Relaxed structures from a DFT study of CuCl adsorbed on Al-terminated θ-CuAl2(001) precovered with 5.5 Cl per nm²

They can include metastable forms and reference structures, such as a clean host or a free molecule. Learned potentials proposed many of the starting structures, and made any amorphous part.

A slab (Al64Cl9Cu25), relaxed in rev-vdW-DF2 with the first 48 atoms held:
98
Lattice="12.0884 0 0 0 12.0884 0 0 0 22.5" pbc="T T F"
Al 3.979 0.957 6
Al 10.023 0.957 6
Al 0.957 2.065 6
Al 7.001 2.065 6
Al 5.088 3.979 6
Al 11.132 3.979 6
Al 2.065 5.088 6
Al 8.11 5.088 6
Al 3.979 7.001 6
Al 10.023 7.001 6
Al 0.957 8.11 6
Al 7.001 8.11 6
Al 5.088 10.023 6
Al 11.132 10.023 6
Al 2.065 11.132 6
Al 8.11 11.132 6
Cu 0 0 7.218
Cu 6.044 0 7.218
Cu 3.022 3.022 7.218
Cu 9.066 3.022 7.218
Cu 0 6.044 7.218
Cu 6.044 6.044 7.218
Cu 3.022 9.066 7.218
Cu 9.066 9.066 7.218
Al 2.065 0.957 8.435
Al 8.11 0.957 8.435
Al 5.088 2.065 8.435
Al 11.132 2.065 8.435
Al 0.957 3.979 8.435
Al 7.001 3.979 8.435
Al 3.979 5.088 8.435
Al 10.023 5.088 8.435
Al 2.065 7.001 8.435
Al 8.11 7.001 8.435
Al 5.088 8.11 8.435
Al 11.132 8.11 8.435
Al 0.957 10.023 8.435
Al 7.001 10.023 8.435
Al 3.979 11.132 8.435
Al 10.023 11.132 8.435
Cu 0 0 9.653
Cu 6.044 0 9.653
Cu 3.022 3.022 9.653
Cu 9.066 3.022 9.653
Cu 0 6.044 9.653
Cu 6.044 6.044 9.653
Cu 3.022 9.066 9.653
Cu 9.066 9.066 9.653
Al 6.912 2.138 10.672
Al 11.203 3.923 10.693
Al 3.921 6.912 10.707
Al 2.105 11.204 10.733
Al 8.152 5.097 10.843
Al 6.932 8.14 10.76
Al 5.071 10.033 10.834
Al 11.135 10.003 10.819
Al 8.155 11.194 10.797
Al 4.004 1.023 10.903
Al 9.987 0.963 10.87
Al 1.013 2.042 10.903
Al 4.996 4.018 10.916
Al 2.046 5.045 10.95
Al 10.061 6.995 10.883
Al 0.985 8.097 10.855
Cu 3.062 9.005 12.035
Cu 11.991 0.043 12.133
Cu 9.062 3.034 12.092
Cu 6.062 5.992 12.107
Cu 9.061 9.083 12.117
Cu 5.997 12.053 12.112
Cu 0.089 6.111 12.204
Cu 3.015 3.021 12.288
Al 8.141 6.955 12.938
Al 6.95 9.964 12.945
Al 11.251 2.242 13.015
Al 6.839 3.783 13.013
Al 0.986 10.121 12.982
Al 3.772 11.314 13.032
Al 7.842 1.178 13.09
Al 10.336 4.84 13.146
Al 4.793 7.733 13.194
Al 11.229 8.203 13.165
Al 10.238 10.855 13.425
Al 1.82 1.037 13.505
Al 5.008 1.878 13.51
Al 1.051 4.126 13.5
Al 4.054 5.055 13.496
Al 2.085 7.013 13.498
Cu 2.91 9.457 14.384
Cl 9.108 5.936 14.828
Cl 8.942 0.183 14.855
Cl 6.034 8.95 14.852
Cl 10.617 9.398 15.255
Cl 4.84 1.137 15.547
Cl 4.935 4.785 15.485
Cl 1.124 1.015 15.559
Cl 1.21 4.583 15.611
Cl 1.97 7.879 15.686

A slab (Al64Cl9Cu25), relaxed in rev-vdW-DF2 with the first 48 atoms held:
98
Lattice="12.0884 0 0 0 12.0884 0 0 0 22.5" pbc="T T F"
Al 3.979 0.957 6
Al 10.023 0.957 6
Al 0.957 2.065 6
Al 7.001 2.065 6
Al 5.088 3.979 6
Al 11.132 3.979 6
Al 2.065 5.088 6
Al 8.11 5.088 6
Al 3.979 7.001 6
Al 10.023 7.001 6
Al 0.957 8.11 6
Al 7.001 8.11 6
Al 5.088 10.023 6
Al 11.132 10.023 6
Al 2.065 11.132 6
Al 8.11 11.132 6
Cu 0 0 7.218
Cu 6.044 0 7.218
Cu 3.022 3.022 7.218
Cu 9.066 3.022 7.218
Cu 0 6.044 7.218
Cu 6.044 6.044 7.218
Cu 3.022 9.066 7.218
Cu 9.066 9.066 7.218
Al 2.065 0.957 8.435
Al 8.11 0.957 8.435
Al 5.088 2.065 8.435
Al 11.132 2.065 8.435
Al 0.957 3.979 8.435
Al 7.001 3.979 8.435
Al 3.979 5.088 8.435
Al 10.023 5.088 8.435
Al 2.065 7.001 8.435
Al 8.11 7.001 8.435
Al 5.088 8.11 8.435
Al 11.132 8.11 8.435
Al 0.957 10.023 8.435
Al 7.001 10.023 8.435
Al 3.979 11.132 8.435
Al 10.023 11.132 8.435
Cu 0 0 9.653
Cu 6.044 0 9.653
Cu 3.022 3.022 9.653
Cu 9.066 3.022 9.653
Cu 0 6.044 9.653
Cu 6.044 6.044 9.653
Cu 3.022 9.066 9.653
Cu 9.066 9.066 9.653
Al 6.917 2.128 10.682
Al 11.189 3.939 10.696
Al 3.91 6.915 10.704
Al 11.194 9.947 10.703
Al 8.161 5.103 10.841
Al 6.926 8.139 10.765
Al 5.054 10.033 10.838
Al 2.092 11.191 10.766
Al 8.15 11.183 10.81
Al 4 1.018 10.904
Al 10 0.955 10.867
Al 1.015 2.073 10.874
Al 5 4.01 10.913
Al 0.992 8.072 10.911
Al 2.027 5.053 10.961
Al 10.088 7.009 10.956
Cu 12.075 0.086 12.075
Cu 9.066 3.014 12.083
Cu 6.045 5.995 12.088
Cu 3.03 9.029 12.053
Cu 9.037 9.046 12.135
Cu 6.005 12.06 12.115
Cu 3.018 3.038 12.283
Cu 0.069 6.148 12.257
Al 6.918 9.957 12.947
Al 11.268 2.247 13.007
Al 6.845 3.794 13.019
Al 8.11 6.923 12.965
Al 0.835 10.09 13.017
Al 10.139 11.033 13.038
Al 3.781 11.324 13.041
Al 7.844 1.182 13.126
Al 10.324 4.824 13.162
Al 4.779 7.744 13.183
Al 11.076 8.213 13.433
Al 1.845 1.053 13.502
Al 5.01 1.887 13.509
Al 1.056 4.143 13.517
Al 4.063 5.066 13.488
Al 2.097 7.018 13.534
Cu 2.829 9.526 14.39
Cl 9.049 0.051 14.805
Cl 8.872 5.642 14.801
Cl 6.01 8.934 14.85
Cl 1.118 1.023 15.543
Cl 4.851 1.147 15.548
Cl 4.995 4.769 15.456
Cl 1.274 4.584 15.622
Cl 10.633 8.337 15.552
Cl 2.095 7.87 15.712

A slab (Al64Cl9Cu25), relaxed in rev-vdW-DF2 with the first 48 atoms held:
98
Lattice="12.0884 0 0 0 12.0884 0 0 0 22.5" pbc="T T F"
Al 3.979 0.957 6
Al 10.023 0.957 6
Al 0.957 2.065 6
Al 7.001 2.065 6
Al 5.088 3.979 6
Al 11.132 3.979 6
Al 2.065 5.088 6
Al 8.11 5.088 6
Al 3.979 7.001 6
Al 10.023 7.001 6
Al 0.957 8.11 6
Al 7.001 8.11 6
Al 5.088 10.023 6
Al 11.132 10.023 6
Al 2.065 11.132 6
Al 8.11 11.132 6
Cu 0 0 7.218
Cu 6.044 0 7.218
Cu 3.022 3.022 7.218
Cu 9.066 3.022 7.218
Cu 0 6.044 7.218
Cu 6.044 6.044 7.218
Cu 3.022 9.066 7.218
Cu 9.066 9.066 7.218
Al 2.065 0.957 8.435
Al 8.11 0.957 8.435
Al 5.088 2.065 8.435
Al 11.132 2.065 8.435
Al 0.957 3.979 8.435
Al 7.001 3.979 8.435
Al 3.979 5.088 8.435
Al 10.023 5.088 8.435
Al 2.065 7.001 8.435
Al 8.11 7.001 8.435
Al 5.088 8.11 8.435
Al 11.132 8.11 8.435
Al 0.957 10.023 8.435
Al 7.001 10.023 8.435
Al 3.979 11.132 8.435
Al 10.023 11.132 8.435
Cu 0 0 9.653
Cu 6.044 0 9.653
Cu 3.022 3.022 9.653
Cu 9.066 3.022 9.653
Cu 0 6.044 9.653
Cu 6.044 6.044 9.653
Cu 3.022 9.066 9.653
Cu 9.066 9.066 9.653
Al 5.172 9.96 10.607
Al 9.946 0.862 10.654
Al 8.194 5.184 10.687
Al 3.937 0.902 10.773
Al 0.869 2.129 10.765
Al 6.978 2.148 10.802
Al 5.087 4.022 10.812
Al 2.07 5.091 10.834
Al 7.107 8.037 10.793
Al 0.923 8.124 10.767
Al 2.059 11.112 10.849
Al 11.133 3.997 10.899
Al 3.924 7.011 10.905
Al 10.078 7.1 10.944
Al 11.075 10.016 10.866
Al 8.075 11.079 10.861
Cu 6.117 0.083 12.122
Cu 2.969 2.983 12.089
Cu 9.04 3.097 12.075
Cu 3.007 9.105 12.103
Cu 12.054 12.057 12.087
Cu 0.006 6.022 12.21
Cu 5.958 6.175 12.225
Cu 9.006 9.101 12.346
Al 8.348 0.925 12.93
Al 5.136 2.155 12.921
Al 5.786 8.814 12.909
Al 1.995 0.95 12.968
Al 10.962 1.918 12.992
Al 9.858 5.248 13.044
Al 0.744 9.908 13.003
Al 4.157 11.06 13.019
Al 7.256 4.346 13.165
Al 3.925 4.933 13.202
Al 1.16 4.161 13.368
Cu 4.06 7.302 13.513
Al 1.593 7.426 13.47
Al 10.945 7.978 13.547
Al 10.202 11.107 13.505
Al 7.967 7.063 13.601
Al 7.397 10.669 13.797
Cl 6.175 3.078 14.837
Cl 3.019 12.071 14.827
Cl 11.84 2.917 14.855
Cl 2.648 4.408 15.188
Cl 2.648 7.712 15.438
Cl 10.967 11.003 15.541
Cl 7.283 7.325 15.636
Cl 10.889 7.282 15.607
Cl 7.116 11.117 15.876

A slab (Al64Cl9Cu25), relaxed in rev-vdW-DF2 with the first 48 atoms held:
98
Lattice="12.0884 0 0 0 12.0884 0 0 0 22.5" pbc="T T F"
Al 3.979 0.957 6
Al 10.023 0.957 6
Al 0.957 2.065 6
Al 7.001 2.065 6
Al 5.088 3.979 6
Al 11.132 3.979 6
Al 2.065 5.088 6
Al 8.11 5.088 6
Al 3.979 7.001 6
Al 10.023 7.001 6
Al 0.957 8.11 6
Al 7.001 8.11 6
Al 5.088 10.023 6
Al 11.132 10.023 6
Al 2.065 11.132 6
Al 8.11 11.132 6
Cu 0 0 7.218
Cu 6.044 0 7.218
Cu 3.022 3.022 7.218
Cu 9.066 3.022 7.218
Cu 0 6.044 7.218
Cu 6.044 6.044 7.218
Cu 3.022 9.066 7.218
Cu 9.066 9.066 7.218
Al 2.065 0.957 8.435
Al 8.11 0.957 8.435
Al 5.088 2.065 8.435
Al 11.132 2.065 8.435
Al 0.957 3.979 8.435
Al 7.001 3.979 8.435
Al 3.979 5.088 8.435
Al 10.023 5.088 8.435
Al 2.065 7.001 8.435
Al 8.11 7.001 8.435
Al 5.088 8.11 8.435
Al 11.132 8.11 8.435
Al 0.957 10.023 8.435
Al 7.001 10.023 8.435
Al 3.979 11.132 8.435
Al 10.023 11.132 8.435
Cu 0 0 9.653
Cu 6.044 0 9.653
Cu 3.022 3.022 9.653
Cu 9.066 3.022 9.653
Cu 0 6.044 9.653
Cu 6.044 6.044 9.653
Cu 3.022 9.066 9.653
Cu 9.066 9.066 9.653
Al 6.921 2.135 10.691
Al 11.2 3.931 10.695
Al 3.901 6.908 10.695
Al 2.121 11.206 10.729
Al 8.126 5.064 10.849
Al 10.003 6.933 10.778
Al 6.919 8.149 10.771
Al 11.21 9.976 10.768
Al 8.138 11.207 10.766
Al 4.006 1.037 10.908
Al 9.998 0.991 10.852
Al 1.012 2.063 10.876
Al 5.004 4.014 10.927
Al 2.042 5.036 10.934
Al 1.004 8.082 10.912
Al 5.05 10.038 10.854
Cu 12.054 0.064 12.089
Cu 9.065 3.041 12.11
Cu 6.082 5.995 12.098
Cu 3.006 9.039 12.064
Cu 9.035 9.075 12.105
Cu 5.999 12.081 12.108
Cu 0.108 6.105 12.202
Cu 3.019 3.033 12.276
Al 8.173 6.946 12.924
Al 11.147 8.182 12.941
Al 6.941 10 12.933
Al 9.965 11.191 12.919
Al 11.268 2.253 13.004
Al 6.847 3.824 13.052
Al 4.877 7.808 13.1
Al 3.817 11.368 13.08
Al 7.772 1.256 13.161
Al 10.371 4.831 13.165
Al 1.161 10.406 13.227
Al 1.822 1.118 13.499
Al 5.004 1.922 13.487
Al 1.076 4.142 13.507
Al 4.094 5.071 13.459
Al 2.188 6.974 13.472
Cu 3.119 9.433 14.412
Cl 8.989 0.103 14.817
Cl 9.14 5.957 14.833
Cl 11.675 9.418 14.825
Cl 6.076 8.99 14.857
Cl 5.018 4.734 15.435
Cl 4.774 1.09 15.5
Cl 1.103 1.011 15.556
Cl 1.227 4.567 15.626
Cl 2.329 7.76 15.697

A slab (Al64Cl9Cu25), relaxed in rev-vdW-DF2 with the first 48 atoms held:
98
Lattice="12.0884 0 0 0 12.0884 0 0 0 22.5" pbc="T T F"
Al 3.979 0.957 6
Al 10.023 0.957 6
Al 0.957 2.065 6
Al 7.001 2.065 6
Al 5.088 3.979 6
Al 11.132 3.979 6
Al 2.065 5.088 6
Al 8.11 5.088 6
Al 3.979 7.001 6
Al 10.023 7.001 6
Al 0.957 8.11 6
Al 7.001 8.11 6
Al 5.088 10.023 6
Al 11.132 10.023 6
Al 2.065 11.132 6
Al 8.11 11.132 6
Cu 0 0 7.218
Cu 6.044 0 7.218
Cu 3.022 3.022 7.218
Cu 9.066 3.022 7.218
Cu 0 6.044 7.218
Cu 6.044 6.044 7.218
Cu 3.022 9.066 7.218
Cu 9.066 9.066 7.218
Al 2.065 0.957 8.435
Al 8.11 0.957 8.435
Al 5.088 2.065 8.435
Al 11.132 2.065 8.435
Al 0.957 3.979 8.435
Al 7.001 3.979 8.435
Al 3.979 5.088 8.435
Al 10.023 5.088 8.435
Al 2.065 7.001 8.435
Al 8.11 7.001 8.435
Al 5.088 8.11 8.435
Al 11.132 8.11 8.435
Al 0.957 10.023 8.435
Al 7.001 10.023 8.435
Al 3.979 11.132 8.435
Al 10.023 11.132 8.435
Cu 0 0 9.653
Cu 6.044 0 9.653
Cu 3.022 3.022 9.653
Cu 9.066 3.022 9.653
Cu 0 6.044 9.653
Cu 6.044 6.044 9.653
Cu 3.022 9.066 9.653
Cu 9.066 9.066 9.653
Al 5.189 9.944 10.599
Al 9.964 0.881 10.666
Al 2.119 5.15 10.672
Al 3.921 0.873 10.754
Al 0.864 2.135 10.781
Al 6.978 2.144 10.804
Al 5.08 4.011 10.826
Al 7.131 7.999 10.828
Al 0.935 8.119 10.793
Al 8.089 11.099 10.837
Al 11.101 4.02 10.923
Al 8.127 5.138 10.854
Al 3.998 7.023 10.94
Al 10.02 7.069 10.901
Al 11.101 10.017 10.865
Al 2.053 11.075 10.872
Cu 6.126 0.062 12.105
Cu 2.962 2.943 12.08
Cu 9.041 3.105 12.093
Cu 12.022 6.09 12.15
Cu 12.069 12.05 12.099
Cu 3.041 9.048 12.152
Cu 6.021 6.053 12.272
Cu 9.045 9.155 12.284
Al 8.353 0.937 12.943
Al 5.099 2.113 12.89
Al 5.753 8.806 12.911
Al 2.025 0.908 12.968
Al 11.004 1.939 13.018
Al 3.72 5.029 13.011
Al 0.781 9.843 13.024
Al 4.164 11.057 13.021
Al 1.084 4.18 13.075
Al 9.941 5.229 13.231
Al 7.355 4.292 13.503
Al 8.039 7.143 13.479
Al 1.68 7.208 13.471
Al 10.948 7.993 13.505
Al 10.229 11.115 13.514
Cu 4.129 7.259 13.638
Al 7.407 10.664 13.771
Cl 0.067 2.975 14.814
Cl 3.035 12.04 14.849
Cl 5.901 2.947 14.856
Cl 8.882 4.365 15.287
Cl 2.531 7.512 15.529
Cl 7.297 7.555 15.49
Cl 10.886 7.321 15.574
Cl 10.928 11.041 15.568
Cl 7.1 11.183 15.831

A slab (Al64Cl8Cu24), relaxed in rev-vdW-DF2 with the first 48 atoms held:
96
Lattice="12.0884 0 0 0 12.0884 0 0 0 22.5" pbc="T T F"
Al 3.979 0.957 6
Al 10.023 0.957 6
Al 0.957 2.065 6
Al 7.001 2.065 6
Al 5.088 3.979 6
Al 11.132 3.979 6
Al 2.065 5.088 6
Al 8.11 5.088 6
Al 3.979 7.001 6
Al 10.023 7.001 6
Al 0.957 8.11 6
Al 7.001 8.11 6
Al 5.088 10.023 6
Al 11.132 10.023 6
Al 2.065 11.132 6
Al 8.11 11.132 6
Cu 0 0 7.218
Cu 6.044 0 7.218
Cu 3.022 3.022 7.218
Cu 9.066 3.022 7.218
Cu 0 6.044 7.218
Cu 6.044 6.044 7.218
Cu 3.022 9.066 7.218
Cu 9.066 9.066 7.218
Al 2.065 0.957 8.435
Al 8.11 0.957 8.435
Al 5.088 2.065 8.435
Al 11.132 2.065 8.435
Al 0.957 3.979 8.435
Al 7.001 3.979 8.435
Al 3.979 5.088 8.435
Al 10.023 5.088 8.435
Al 2.065 7.001 8.435
Al 8.11 7.001 8.435
Al 5.088 8.11 8.435
Al 11.132 8.11 8.435
Al 0.957 10.023 8.435
Al 7.001 10.023 8.435
Al 3.979 11.132 8.435
Al 10.023 11.132 8.435
Cu 0 0 9.653
Cu 6.044 0 9.653
Cu 3.022 3.022 9.653
Cu 9.066 3.022 9.653
Cu 0 6.044 9.653
Cu 6.044 6.044 9.653
Cu 3.022 9.066 9.653
Cu 9.066 9.066 9.653
Al 6.923 2.128 10.674
Al 11.212 3.906 10.693
Al 3.927 6.927 10.705
Al 2.087 11.187 10.738
Al 8.153 5.092 10.844
Al 0.951 8.144 10.775
Al 6.949 8.141 10.774
Al 8.156 11.195 10.791
Al 3.988 1.002 10.89
Al 10.002 0.961 10.872
Al 1.028 2.013 10.94
Al 5.021 4.005 10.899
Al 2.061 5.021 10.927
Al 10.046 6.995 10.858
Al 5.075 10.013 10.855
Al 11.116 10.055 10.867
Cu 9.069 3.025 12.087
Cu 0.055 6.041 12.101
Cu 6.082 5.998 12.115
Cu 3.056 9.044 12.082
Cu 5.989 12.041 12.109
Cu 12.004 0.012 12.175
Cu 9.119 9.105 12.182
Cu 3.032 3.011 12.29
Al 8.172 6.962 12.946
Al 11.257 2.217 13.048
Al 6.849 3.78 13.005
Al 6.979 9.967 12.965
Al 3.746 11.256 13.012
Al 7.807 1.196 13.098
Al 2.182 6.902 13.06
Al 11.366 8.168 13.053
Al 1.084 10.095 13.099
Al 10.347 4.808 13.156
Al 4.794 7.746 13.195
Al 1.881 1.004 13.511
Al 4.998 1.856 13.508
Al 1.042 4.127 13.492
Al 4.136 5.002 13.495
Al 10.334 10.816 13.607
Cl 9.163 5.958 14.828
Cl 5.928 8.98 14.839
Cl 8.869 0.285 14.854
Cl 1.141 1.269 15.537
Cl 4.917 4.819 15.523
Cl 1.259 4.943 15.507
Cl 4.85 1.151 15.557
Cl 10.799 9.915 15.572
